Relaxed structures: amorphous As47Ge11.5Se29.5Te12

A learned potential made each cell by melting and quenching, and set its density. DFT then relaxed only the atoms.

A cell of the glass (As38Ge9Se24Te10), relaxed in r2SCAN-D3:
81
Lattice="13.45 0 0 0 13.45 0 0 0 13.45" pbc="T T T"
Te 0.712 4.988 0.042
As 13.419 11.395 0.144
As 3.865 3.367 0.254
As 5.445 1.484 0.513
As 7.37 5.785 0.454
As 4.763 11.637 0.572
As 4.925 5.661 0.669
As 12.527 1.372 1.072
Te 7.352 11.85 1.122
Te 8.919 3.492 1.47
As 2.204 2.81 2.022
Te 2.206 7.604 2.08
As 12.928 7.738 2.202
Ge 6.55 2.849 2.329
Te 12.165 10.163 2.469
As 10.743 1.733 2.726
Se 3.037 0.686 2.931
As 5.446 4.976 2.97
As 10.492 5.638 3.5
As 11.948 3.596 3.769
As 3.268 4.223 3.812
As 5.121 9.425 3.902
Se 9.951 12.508 4.288
Se 6.511 1.725 4.389
Ge 4.149 2.035 4.535
As 12.403 6.916 4.541
Se 6.219 11.478 4.618
Se 8.742 8.683 5.074
Se 2.984 9.607 5.063
Se 9.166 5.152 5.446
As 5.74 7.544 5.449
As 11.149 8.829 5.443
Ge 8.434 11.038 5.441
As 3.236 7.279 5.69
Se 13.01 1.133 5.755
Ge 10.756 3.363 5.908
Ge 11.523 12.75 6.076
Se 3.105 12.358 6.374
Se 13.032 10.957 6.488
As 9.042 1.677 6.676
Ge 3.657 1.14 6.758
Se 5.221 4.767 7.513
Se 12.261 4.207 7.582
Ge 11.173 7.813 7.721
Te 5.819 8.956 7.725
Se 5.743 0.693 7.757
Se 8.503 11.705 7.773
Ge 1.204 12.218 7.782
As 10.182 13.382 8.026
As 0.182 0.993 8.133
Se 2.094 2.382 8.058
As 3.32 7.887 8.111
As 10.565 5.595 8.544
Ge 6.162 2.834 8.611
Se 8.506 3.09 8.578
As 3.257 5.519 8.739
As 7.786 7.283 8.652
Se 13.311 8.246 8.716
Se 9.554 8.779 9.217
As 12.729 10.356 9.752
As 1.697 10.906 9.818
Se 5.139 2.733 10.724
As 11.879 5.678 10.662
Te 11.879 3.034 10.891
Se 6.856 7.296 10.856
Se 4.785 9.891 11.025
As 3.746 5.7 11.207
Se 8.376 0.649 11.424
Se 2.1 7.469 11.373
As 8.118 5.371 11.604
As 5.225 12.192 11.632
Te 1.679 12.792 11.555
As 2.265 3.705 11.832
As 7.707 11.868 11.981
Se 10.211 6.405 12.238
Te 12.319 9.486 12.228
As 7.046 2.446 12.277
Te 11.374 12.982 13.092
As 2.418 8.926 13.314
As 11.967 3.517 13.444
As 4.877 9.182 13.363

A cell of the glass (As38Ge9Se24Te10), relaxed in r2SCAN-D3:
81
Lattice="13.45 0 0 0 13.45 0 0 0 13.45" pbc="T T T"
As 10.718 0.656 0.139
Se 1.883 7.169 0.136
As 4.61 3.935 0.729
As 0.588 10.91 0.659
Te 6.742 12.295 0.679
As 12.762 4.744 0.868
As 0.411 13.328 1.1
As 2.339 3.267 1.24
Ge 8.845 10.757 1.161
Ge 7.348 1.26 1.479
As 2.887 10.191 1.475
As 10.914 11.99 1.503
As 9.656 1.61 2.239
Se 6.854 7.976 2.312
Ge 13.314 6.747 2.414
As 5.722 2.776 2.629
Se 3.641 12.153 2.682
Se 7.7 4.177 2.829
As 8.455 9.49 3.277
Ge 1.548 13.159 3.266
Se 9.938 13.02 3.492
Se 11.244 6.07 3.922
Se 12.933 2.517 3.989
Se 1.532 5.723 3.967
As 7.131 6.226 3.988
As 6.612 10.938 4.036
Se 4.764 5.92 4.198
As 1.816 1.963 4.336
As 11.699 8.251 4.844
Te 13.447 11.803 4.905
Se 3.347 9.444 4.959
Se 7.022 0.871 5.455
Ge 13.164 5.106 5.49
As 4.853 4.023 5.75
As 5.673 9.327 5.689
As 11.722 1.459 5.88
Se 10.08 3.263 6.026
As 7.699 12.031 5.978
As 2.618 7.674 6.41
Se 9.958 8.143 6.48
Ge 1.598 1.241 6.75
As 6.823 5.027 6.946
Te 0.001 7.88 6.859
Te 1.691 12.121 7.016
Ge 8.489 1.832 7.069
As 3.007 4.399 7.344
Se 5.89 11.131 7.296
Te 10.577 10.472 7.369
Se 13.109 2.309 7.645
Se 3.447 2.101 7.974
Se 5.636 6.775 8.038
Se 9.501 0.026 8.294
Se 3.14 8.989 8.461
Te 7.146 3.215 8.8
As 8.06 8.795 9.214
As 4.217 5.401 9.34
As 10.483 6.364 9.51
As 2.544 7.188 9.902
As 10.055 10.115 10.012
As 10.459 1.355 10.112
Se 13.336 5.487 10.489
Se 8.331 6.782 10.477
As 11.731 8.293 10.46
Se 6.365 9.945 10.475
Te 12.411 13.082 10.713
Te 0.704 1.766 11.108
As 11.193 4.688 11.134
Te 1.3 10.789 11.584
As 8.945 0.3 11.809
As 5.001 2.639 12.084
Ge 3.57 7.926 12.076
Se 4.19 0.437 12.53
Se 5.696 6.871 12.508
As 3.759 10.401 12.535
Te 7.665 2.537 12.574
As 9.116 9.354 12.613
As 6.624 9.083 12.703
As 1.237 4.961 12.753
As 11.271 8.158 12.904
Ge 2.045 1.254 13.321
As 10.78 5.772 13.305

A cell of the glass (As38Ge10Se24Te9), relaxed in r2SCAN-D3:
81
Lattice="13.4291 0 0 0 13.4291 0 0 0 13.4291" pbc="T T T"
As 5.27 4.298 0.046
Se 6.564 0.16 0.213
Ge 11.001 13.036 0.916
As 13.395 6.588 0.995
As 7.727 6.884 1.108
Te 8.719 9.29 1.153
As 13.206 9.964 1.181
As 1.448 0.319 1.26
Te 1.664 2.923 1.512
As 5.176 12.134 1.6
Se 9.409 5.227 1.92
As 8.651 12.548 1.882
As 11.726 8.163 2.091
Te 3.951 6.241 2.299
Ge 12.745 0.119 2.598
As 8.495 1.484 2.725
As 3.351 13.351 2.848
Te 4.1 2.43 2.906
As 2.138 7.884 3.206
Se 12.054 2.302 3.407
As 3.598 9.921 3.413
Se 5.733 8.872 3.848
Se 12.476 11.731 3.977
Te 9.35 10.731 4.066
Ge 8.648 5.231 4.152
Se 6.742 1.018 4.33
Se 6.325 4.835 4.424
Se 12.507 8.466 4.385
As 10.149 1.399 4.544
Se 0.572 4.794 4.482
As 6.699 10.841 4.847
As 11.442 6.461 5.159
Ge 1.95 6.551 5.352
Se 9.11 7.213 5.396
As 9.417 3.472 5.686
As 6.955 2.951 5.809
Ge 3.264 10.563 5.806
Te 1.889 1.604 5.87
Ge 9.976 12.001 6.37
Se 4.327 12.701 6.358
As 0.231 3.566 6.508
Se 3.66 5.304 6.51
Se 1.064 10.764 6.754
As 4.37 8.876 7.14
As 6.654 9.88 7.159
As 11.898 13.297 7.28
Se 12.049 6.804 7.484
As 1.01 7.123 7.566
Te 8.211 0.303 7.745
As 1.847 4.816 7.975
Se 10.256 10.261 8.005
Ge 2.14 0.434 8.161
As 5.58 11.876 8.247
As 10.429 1.619 8.354
As 1.793 11.437 8.917
Se 3.794 2.062 9.211
As 3.989 10.236 9.192
Se 0.179 1.475 9.262
As 11.392 11.912 9.294
As 9.497 0.032 10.027
Se 4.893 6.273 10.038
Se 7.359 3.245 10.27
Ge 5.74 1.567 10.823
As 2.538 2.952 11.159
Te 12.559 4.36 11.174
Ge 6.356 12.539 11.304
As 0.989 1.003 11.482
Ge 6.399 5.093 11.472
Se 11.947 7.919 11.477
Se 3.857 12.448 11.536
As 3.716 7.555 11.664
Se 8.088 6.683 12.142
Se 10.688 1.279 12.62
As 4.3 2.18 12.728
As 12.838 2.401 12.826
As 0.515 8.393 12.788
As 11.471 6.027 12.896
Te 5.527 9.109 12.872
Se 11.839 11.209 13.07
As 3.21 5.669 13.277
As 3.704 10.937 13.396

A cell of the glass (As38Ge9Se24Te10), relaxed in r2SCAN-D3:
81
Lattice="13.45 0 0 0 13.45 0 0 0 13.45" pbc="T T T"
Se 6.624 12.293 0.097
Se 1.161 10.661 0.191
As 4.557 5.912 0.29
Se 11.745 1.26 0.552
As 8.351 6.976 0.709
As 9.241 1.194 0.783
Se 3.401 3.778 0.81
As 6.02 0.963 1.143
As 7.169 4.803 1.184
Ge 12.538 11.454 1.193
Te 3.312 0.301 1.357
As 8.311 11.125 1.363
As 5.385 9.089 1.541
Ge 8.968 3.303 2.111
Se 11.03 4.617 2.086
As 11.438 9.395 2.05
As 12.852 0.163 2.268
Te 0.072 7.858 2.296
As 4.537 6.896 2.553
As 9.094 13.098 2.723
Se 7.233 9.65 3.034
Se 6.263 5.413 3.331
As 6.945 0.585 3.499
Se 4.951 11.608 4.022
Se 8.102 2.617 4.21
Te 1.768 4.505 4.242
Ge 11.025 5.574 4.237
As 13.096 2.821 4.324
Se 1.89 0.28 4.676
As 12.61 7.416 4.701
Se 8.989 6.573 4.98
As 2.061 9.865 5.601
As 11.976 10.954 5.595
As 3.998 13.146 5.676
Se 11.486 3.806 5.788
As 1.433 2.221 5.983
Se 4.448 6.593 6.04
As 5.796 10.525 6.013
As 0.687 6.073 6.098
Se 9.814 9.907 6.356
Te 11.363 13.313 6.538
As 10.168 7.465 6.862
As 2.457 7.698 6.9
As 3.612 11.15 7.107
Se 0.207 10.204 7.18
Se 6.746 3.915 7.304
Te 7.048 12.551 7.316
Ge 4.95 5.293 8.022
Se 8.188 7.339 8.167
Ge 8.971 11.202 8.481
Se 3.077 3.863 8.597
Te 1.293 0.673 8.842
As 3.809 1.539 8.946
As 11.399 2.371 8.922
As 11.116 12.328 8.968
As 10.31 4.545 9.338
Ge 7.908 3.783 9.402
As 0.263 3.037 9.623
Se 1.133 6.343 9.58
Se 11.464 8.178 9.777
As 5.459 6.81 9.922
Te 2.435 9.851 10.078
Te 7.905 1.263 10.167
Ge 9.127 8.069 10.275
As 10.455 0.759 10.503
Se 8.087 10.197 10.513
Ge 2.982 7.165 10.661
As 6.557 4.932 11.17
As 4.299 1.674 11.405
As 0.139 10.351 11.517
Se 10.436 4.731 11.726
Te 4.302 11.239 11.688
As 2.925 3.711 11.908
Ge 8.564 6.229 11.875
As 12.611 8.105 11.932
Se 0.612 2.929 12.011
As 2.777 13.367 12.259
Se 10.989 11.598 12.794
As 6.583 8.316 13.04
Te 2.584 7.483 13.176
As 10.675 9.18 13.151

A cell of the glass (As38Ge9Se23Te10), relaxed in r2SCAN-D3:
80
Lattice="13.389 0 0 0 13.389 0 0 0 13.389" pbc="T T T"
Te 12.094 5.892 0.111
As 4.639 7.41 0.122
As 4.617 4.947 0.405
Ge 8.798 11.569 0.407
As 0.999 12.044 0.414
Se 10.395 9.658 0.631
Se 1.114 8.583 0.782
As 2.748 10.371 0.836
Se 4.507 13.137 1.038
As 2.253 0.691 1.146
As 10.882 1.305 1.244
Se 13.04 2.43 1.164
As 9.586 3.45 1.247
Se 2.437 4.41 1.156
Se 8.558 6.538 1.401
As 7.482 2.58 2.208
Se 12.852 11.694 2.179
As 10.791 6.648 2.273
As 8.306 11.907 2.948
Ge 3.551 3.53 3.241
As 10.843 4.305 3.188
As 3.032 10.346 3.259
As 4.315 12.522 3.374
Ge 8.464 0.872 3.621
Se 10.856 0.918 3.66
Te 6.164 10.668 3.698
As 3.7 6.111 3.856
Ge 0.837 11.081 4.045
As 10.165 10.76 4.136
Se 8.919 8.702 4.419
As 7.095 3.642 4.452
Te 1.103 3.154 4.557
Te 1.237 5.881 4.663
As 9.186 4.975 4.888
Se 13.181 9.288 5.279
Se 7.361 1.52 5.606
As 0.594 12.842 5.762
As 3.451 6.281 6.292
Se 6.799 6.918 6.28
Te 10.063 11.714 6.585
As 8.206 8.921 6.714
Se 3.926 4.038 6.849
Ge 12.629 11.057 6.822
Se 4.114 0.553 7.034
Te 10.107 3.733 6.982
Te 4.049 10.287 7.194
Ge 2.398 12.304 7.318
As 5.716 12.283 7.754
Te 10.325 8.068 8.047
Te 0.204 4.645 8.232
As 6.909 5.676 8.316
Ge 9.363 5.716 8.538
As 2.568 3.643 8.831
As 1.443 8.617 8.786
Se 13.299 0.595 9.19
As 13.147 10.439 9.181
Te 6.365 7.865 9.625
As 1.453 12.188 9.611
As 13.367 6.778 9.753
As 3.287 5.722 9.908
As 6.616 1.377 9.961
As 5.255 12.711 10.21
Se 8.957 11.448 10.463
Se 10.438 1.841 10.639
Se 2.804 9.279 10.679
Se 9.815 5.175 10.813
Ge 8.605 0.372 10.969
As 6.688 10.791 10.972
As 12.205 0.386 11.34
As 4.988 4.595 11.338
As 1.391 5.705 11.446
As 10.783 7.231 11.69
As 6.378 6.623 11.907
Se 6.403 2.377 12.131
Se 2.321 1.394 12.23
As 0.103 2.379 12.16
Ge 2.429 7.662 12.423
As 8.88 8.126 13.011
Se 7.876 0.567 13.229
Se 6.587 10.578 13.364

A cell of the glass (As38Ge9Se24Te10), relaxed in r2SCAN-D3:
81
Lattice="13.45 0 0 0 13.45 0 0 0 13.45" pbc="T T T"
Se 2.781 0.312 0.047
Se 12.627 1.616 0.051
Se 3.273 2.713 0.346
Ge 9.879 5.721 0.306
Te 0.337 7.445 0.777
As 6.852 10.136 0.94
Se 12.737 11.523 0.907
Se 5.877 12.32 1.102
Ge 0.638 0.152 1.153
As 6.465 4.032 1.394
Ge 9.268 10.91 1.477
Ge 9.357 1.909 1.58
Se 8.512 7.189 1.596
Te 11.591 4.409 1.98
As 4.102 8.517 2.474
Se 7.045 2.034 2.56
As 2.756 10.566 2.62
As 7.984 5.24 2.973
As 4.462 12.351 2.998
As 10.993 8.355 3.159
As 6.352 9.195 3.159
Se 10.714 0.706 3.389
Te 1.346 0.511 3.674
As 4.47 5.429 3.869
As 12.093 2.479 4.034
As 10.978 6.005 3.989
Se 13.308 8.622 4.063
As 2.946 7.334 4.316
Te 7.876 12.48 4.372
As 13.372 6.286 4.628
As 6.598 6.469 4.649
As 5.723 11.03 4.648
Te 9.426 8.631 5.286
As 13.442 12.351 5.255
Se 3.688 3.985 5.587
As 10.599 3.371 5.811
As 9.498 11.141 5.963
As 5.792 2.916 6.072
As 2.145 11.425 6.189
Se 3.421 8.134 6.548
Se 4.913 0.759 6.656
As 13.179 0.855 6.834
Te 7.885 5.508 6.799
As 10.656 1.145 6.901
Se 12.785 6.478 6.965
As 1.356 9.263 7.137
As 12.419 4.134 7.376
Se 6.359 9.167 7.361
As 8.015 10.874 7.962
Se 2.266 3.189 8.266
As 6.452 3.917 8.271
Ge 2.11 12.556 8.411
Ge 3.478 1.158 8.483
Se 10.105 7.671 8.699
As 4.698 5.614 8.797
Se 13.293 13.071 8.891
As 10.602 4.346 9.065
As 6.493 7.486 9.132
Se 10.379 1.934 9.182
As 9.955 10.009 9.267
As 2.013 9.056 9.626
As 2.792 11.252 10.357
Se 4.804 1.366 10.469
As 1.251 2.967 10.452
As 0.529 5.371 10.478
Te 5.421 11.071 10.483
As 8.958 6.976 10.72
Se 13.348 9.752 10.724
Se 5.199 8.579 10.959
Se 4.719 5.183 11.204
As 11.792 4.517 11.269
As 8.64 9.427 11.323
Ge 3.474 3.122 11.474
As 11.103 6.809 11.939
Ge 11.647 12.97 12.413
Se 1.695 6.202 12.484
Te 8.232 3.923 12.843
Se 10.327 9.626 13.005
Ge 0.556 9.822 13.057
Te 9.071 13.182 13.343
Te 2.973 10.75 13.407
